Relaxed structures from a DFT study of monolayer H-MoTe2 on a polar monolayer of α-In2Se3; 2×2 on √3×√3 cells, rotated by 30°, the polar layer strained to fit

They can include metastable forms, forms that only their symmetry keeps from distorting, and reference structures, such as a clean host or a free molecule. Many lattices were held, and may come from another functional.

A free-standing sheet (2 In and 3 Se atoms), relaxed in r2SCAN+rVV10:
5
Lattice="3.5362 -2.0416 0 3.5362 2.0416 0 0 0 21" pbc="T T F"
Se 0 0 7.158
In 2.357 0 8.371
Se 2.357 0 10.883
In 4.715 0 12.553
Se 0 0 13.842

A free-standing sheet (2 In and 3 Se atoms), relaxed in rev-vdW-DF2:
5
Lattice="3.5229 -2.0339 0 3.5229 2.0339 0 0 0 21" pbc="T T F"
Se 0 0 7.093
In 2.349 0 8.355
Se 2.349 0 10.894
In 4.697 0 12.575
Se 0 0 13.907

A free-standing sheet (6 In, 4 Mo, 9 Se and 8 Te atoms), loosely relaxed in rev-vdW-DF2:
27
Lattice="6.1018 -3.5229 0 6.1018 3.5229 0 0 0 28" pbc="T T F"
Se 8.133 -2.348 7.014
Se 6.104 1.177 7.014
Se 10.17 1.171 7.014
In 0 0 8.271
In 4.068 0 8.263
In 8.136 0 8.269
Se 0 0 10.822
Se 4.068 0 10.808
Se 8.136 0 10.819
In 2.034 -1.174 12.483
In 6.102 -1.174 12.483
In 4.068 2.348 12.483
Se 4.067 -2.341 13.832
Se 2.041 1.171 13.832
Se 6.095 1.169 13.832
Te 7.105 -1.753 17.337
Te 4.068 0 17.321
Te 10.169 -0.016 17.337
Te 7.133 1.769 17.337
Mo 3.062 -1.764 19.151
Mo 0 0 19.154
Mo 6.098 0.011 19.151
Mo 3.043 1.753 19.151
Te 7.112 -1.757 20.967
Te 4.068 0 20.969
Te 10.169 -0.008 20.967
Te 7.126 1.764 20.967

A free-standing sheet (6 In, 4 Mo, 9 Se and 8 Te atoms), loosely relaxed in rev-vdW-DF2:
27
Lattice="6.1018 -3.5229 0 6.1018 3.5229 0 0 0 28" pbc="T T F"
Se 0 0 6.997
Se 4.068 0 7.009
Se 8.136 0 6.997
In 6.106 -1.177 8.255
In 10.17 -1.17 8.255
In 8.132 2.346 8.255
Se 2.037 -1.173 10.803
Se 6.099 -1.172 10.803
Se 4.067 2.345 10.803
In 8.124 -2.342 12.471
In 6.113 1.181 12.471
In 10.17 1.161 12.471
Se 0 0 13.836
Se 4.068 0 13.785
Se 8.136 0 13.835
Te 7.118 -1.763 17.319
Te 10.171 0 17.319
Te 7.118 1.763 17.319
Te 4.068 0 17.351
Mo 9.149 -1.756 19.146
Mo 0 0 19.141
Mo 6.109 0 19.146
Mo 9.149 1.756 19.146
Te 7.118 -1.763 20.962
Te 4.068 0 20.958
Te 10.172 0 20.962
Te 7.118 1.763 20.962

A free-standing sheet (6 In, 4 Mo, 9 Se and 8 Te atoms), relaxed in r2SCAN+rVV10:
27
Lattice="6.1249 -3.5362 0 6.1249 3.5362 0 0 0 28" pbc="T T F"
Se 2.043 -1.178 7.049
Se 6.123 -1.178 7.049
Se 4.083 2.356 7.049
In 8.164 -2.356 8.256
In 6.127 1.18 8.256
In 10.208 1.176 8.256
Se 8.159 -2.354 10.774
Se 6.132 1.183 10.774
Se 10.209 1.171 10.774
In 0 0 12.447
In 4.083 0 12.407
In 8.167 0 12.445
Se 2.057 -1.171 13.733
Se 6.111 -1.17 13.733
Se 4.082 2.341 13.733
Te 4.083 0 17.338
Te 7.159 -1.775 17.351
Te 10.208 0.015 17.351
Te 7.133 1.76 17.351
Mo 3.055 -1.76 19.147
Mo 0 0 19.149
Mo 6.122 -0.01 19.147
Mo 3.073 1.77 19.147
Te 7.153 -1.771 20.945
Te 4.083 0 20.947
Te 10.207 0.008 20.945
Te 7.139 1.764 20.945

A free-standing sheet (6 In, 4 Mo, 9 Se and 8 Te atoms), loosely relaxed in rev-vdW-DF2:
27
Lattice="6.1018 -3.5229 0 6.1018 3.5229 0 0 0 28" pbc="T T F"
Se 2.035 -1.174 6.977
Se 6.101 -1.173 6.977
Se 4.068 2.347 6.977
In 0 0 8.307
In 4.068 0 8.311
In 8.136 0 8.308
Se 8.133 -2.347 9.989
Se 6.104 1.176 9.989
Se 10.17 1.171 9.989
In 8.135 -2.348 12.53
In 6.103 1.175 12.53
In 10.17 1.173 12.53
Se 2.04 -1.172 13.798
Se 6.097 -1.171 13.798
Se 4.067 2.342 13.798
Te 7.132 -1.769 17.379
Te 4.068 0 17.363
Te 10.169 0.015 17.379
Te 7.106 1.754 17.379
Mo 3.045 -1.754 19.191
Mo 0 0 19.195
Mo 6.098 -0.009 19.191
Mo 3.06 1.763 19.191
Te 7.125 -1.764 21.007
Te 4.068 0 21.009
Te 10.168 0.006 21.007
Te 7.114 1.757 21.007

A free-standing sheet (6 In, 4 Mo, 9 Se and 8 Te atoms), loosely relaxed in rev-vdW-DF2:
27
Lattice="6.1018 -3.5229 0 6.1018 3.5229 0 0 0 28" pbc="T T F"
Se 0 0 6.953
Se 4.068 0 6.959
Se 8.136 0 6.953
In 8.134 -2.348 8.287
In 6.103 1.175 8.287
In 10.17 1.173 8.287
Se 6.105 -1.176 9.967
Se 10.17 -1.171 9.967
Se 8.132 2.347 9.967
In 6.112 -1.181 12.508
In 10.17 -1.162 12.508
In 8.125 2.343 12.508
Se 4.068 0 13.741
Se 0 0 13.792
Se 8.136 0 13.79
Te 7.118 -1.762 17.375
Te 4.068 0 17.399
Te 10.17 0 17.375
Te 7.118 1.762 17.375
Mo 9.15 -1.757 19.199
Mo 0 0 19.194
Mo 6.107 0 19.199
Mo 9.15 1.757 19.199
Te 7.118 -1.763 21.014
Te 4.068 0 21.011
Te 10.171 0 21.014
Te 7.118 1.763 21.014

A free-standing sheet (6 In, 4 Mo, 9 Se and 8 Te atoms), relaxed in r2SCAN+rVV10:
27
Lattice="6.1249 -3.5362 0 6.1249 3.5362 0 0 0 28" pbc="T T F"
Se 8.165 -2.357 7.013
Se 6.126 1.18 7.013
Se 10.208 1.177 7.013
In 6.126 -1.179 8.302
In 10.208 -1.178 8.302
In 8.166 2.357 8.302
Se 0 0 9.98
Se 4.083 0 9.959
Se 8.167 0 9.977
In 0 0 12.494
In 4.083 0 12.467
In 8.167 0 12.491
Se 4.082 -2.343 13.699
Se 2.055 1.173 13.699
Se 6.113 1.17 13.699
Te 7.134 -1.761 17.392
Te 4.083 0 17.38
Te 10.208 -0.013 17.392
Te 7.157 1.774 17.392
Mo 3.07 -1.77 19.187
Mo 0 0 19.189
Mo 6.122 0.008 19.187
Mo 3.057 1.762 19.187
Te 7.141 -1.765 20.985
Te 4.083 0 20.986
Te 10.207 -0.006 20.985
Te 7.151 1.77 20.985

A free-standing sheet (6 In, 4 Mo, 9 Se and 8 Te atoms), relaxed in rev-vdW-DF2:
27
Lattice="6.1018 -3.5229 0 6.1018 3.5229 0 0 0 28" pbc="T T F"
Se 2.036 -1.173 7.018
Se 6.1 -1.173 7.018
Se 4.067 2.346 7.018
In 8.132 -2.347 8.272
In 6.105 1.176 8.272
In 10.17 1.171 8.272
Se 8.125 -2.342 10.82
Se 6.112 1.18 10.82
Se 10.17 1.162 10.82
In 4.068 0 12.448
In 0 0 12.508
In 8.136 0 12.508
Se 2.055 -1.163 13.835
Se 6.081 -1.162 13.835
Se 4.067 2.325 13.835
Te 7.135 -1.77 17.332
Te 4.068 0 17.317
Te 10.169 0.018 17.332
Te 7.103 1.751 17.332
Mo 3.042 -1.751 19.146
Mo 0 0 19.148
Mo 6.097 -0.013 19.146
Mo 3.065 1.764 19.146
Te 7.128 -1.766 20.962
Te 4.068 0 20.965
Te 10.169 0.01 20.962
Te 7.11 1.756 20.962

A free-standing sheet (6 In, 4 Mo, 9 Se and 8 Te atoms), relaxed in rev-vdW-DF2:
27
Lattice="6.1018 -3.5229 0 6.1018 3.5229 0 0 0 28" pbc="T T F"
Se 8.134 -2.348 6.98
Se 6.103 1.175 6.98
Se 10.17 1.173 6.98
In 6.103 -1.175 8.311
In 10.17 -1.173 8.311
In 8.134 2.348 8.311
Se 0 0 10.003
Se 4.068 0 9.974
Se 8.136 0 9.999
In 0 0 12.546
In 4.068 0 12.51
In 8.136 0 12.541
Se 4.066 -2.331 13.8
Se 2.05 1.167 13.8
Se 6.087 1.164 13.8
Te 7.106 -1.753 17.376
Te 4.068 0 17.362
Te 10.169 -0.015 17.376
Te 7.132 1.769 17.376
Mo 3.061 -1.764 19.188
Mo 0 0 19.191
Mo 6.099 0.01 19.188
Mo 3.044 1.754 19.188
Te 7.113 -1.757 21.004
Te 4.068 0 21.006
Te 10.169 -0.007 21.004
Te 7.125 1.764 21.004

A free-standing sheet (2 In and 3 Se atoms), relaxed in optB86b-vdW:
5
Lattice="3.5184 -2.0314 0 3.5184 2.0314 0 0 0 21" pbc="T T F"
Se 0 0 7.095
In 2.346 0 8.357
Se 2.346 0 10.894
In 4.691 0 12.573
Se 0 0 13.905

A free-standing sheet (6 In, 4 Mo, 9 Se and 8 Te atoms), relaxed in optB86b-vdW:
27
Lattice="6.0941 -3.5184 0 6.0941 3.5184 0 0 0 28" pbc="T T F"
Se 2.034 -1.172 7.017
Se 6.092 -1.171 7.017
Se 4.062 2.343 7.017
In 8.122 -2.344 8.273
In 6.097 1.175 8.273
In 10.157 1.169 8.273
Se 8.114 -2.339 10.817
Se 6.105 1.179 10.817
Se 10.157 1.16 10.817
In 4.063 0 12.443
In 0 0 12.505
In 8.125 0 12.505
Se 2.052 -1.161 13.831
Se 6.073 -1.16 13.831
Se 4.062 2.321 13.831
Te 7.126 -1.768 17.331
Te 4.063 0 17.316
Te 10.156 0.018 17.331
Te 7.094 1.749 17.331
Mo 3.038 -1.749 19.146
Mo 0 0 19.148
Mo 6.09 -0.013 19.146
Mo 3.061 1.762 19.146
Te 7.119 -1.764 20.962
Te 4.063 0 20.966
Te 10.156 0.01 20.962
Te 7.101 1.754 20.962

A free-standing sheet (6 In, 4 Mo, 9 Se and 8 Te atoms), relaxed in optB86b-vdW:
27
Lattice="6.0941 -3.5184 0 6.0941 3.5184 0 0 0 28" pbc="T T F"
Se 8.124 -2.345 6.98
Se 6.095 1.174 6.98
Se 10.157 1.171 6.98
In 6.095 -1.174 8.312
In 10.157 -1.171 8.312
In 8.124 2.345 8.312
Se 0 0 10.002
Se 4.063 0 9.973
Se 8.125 0 9.998
In 0 0 12.542
In 4.063 0 12.507
In 8.125 0 12.538
Se 4.061 -2.328 13.797
Se 2.047 1.165 13.797
Se 6.08 1.163 13.797
Te 7.097 -1.751 17.373
Te 4.063 0 17.36
Te 10.156 -0.015 17.373
Te 7.123 1.766 17.373
Mo 3.057 -1.761 19.187
Mo 0 0 19.189
Mo 6.091 0.01 19.187
Mo 3.04 1.752 19.187
Te 7.104 -1.755 21.003
Te 4.063 0 21.005
Te 10.156 -0.007 21.003
Te 7.116 1.762 21.003
